Relaxed crystal structures

MgIn2GeN4 (I-42m), relaxed in HSE06:
{"group": "I-42m", "cell": {"a": 4.831, "c": 9.264}, "sites": [["Mg", "2a", 0, 0, 0], ["In", "4d", 0, 0.5, 0.25], ["Ge", "2b", 0, 0, 0.5], ["N", "8i", 0.229, 0.229, 0.3884]]}

MgIn2Te4 (I-4), relaxed in HSE06:
{"group": "I-4", "cell": {"a": 6.351, "c": 12.548}, "sites": [["Mg", "2a", 0, 0, 0], ["In", "2b", 0, 0, 0.5], ["In", "2c", 0, 0.5, 0.25], ["Te", "8g", 0.2317, 0.2673, 0.6342]]}

MgInGaTe4 (I-4), relaxed in HSE06:
{"group": "I-4", "cell": {"a": 6.228, "c": 12.311}, "sites": [["Mg", "2a", 0, 0, 0], ["In", "2c", 0, 0.5, 0.25], ["Ga", "2b", 0, 0, 0.5], ["Te", "8g", 0.2165, 0.2586, 0.63]]}

Mg2In2Te5 (P-3m1), relaxed in HSE06:
{"group": "P-3m1", "cell": {"a": 4.363, "c": 18.371}, "sites": [["Mg", "2d", "1/3", "2/3", 0.0934], ["In", "2d", "1/3", "2/3", 0.6815], ["Te", "1a", 0, 0, 0], ["Te", "2d", "1/3", "2/3", 0.3908], ["Te", "2d", "1/3", "2/3", 0.8291]]}

MgIn2N2 (R-3m), relaxed in HSE06:
{"group": "R-3m", "cell": {"a": 3.3, "c": 23.03}, "sites": [["Mg", "3a", 0, 0, 0], ["In", "6c", 0, 0, 0.4391], ["N", "6c", 0, 0, 0.2764]]}

Mg3InN (Pm-3m), relaxed in HSE06:
{"group": "Pm-3m", "cell": {"a": 4.366}, "sites": [["Mg", "3c", 0, 0.5, 0.5], ["In", "1a", 0, 0, 0], ["N", "1b", 0.5, 0.5, 0.5]]}
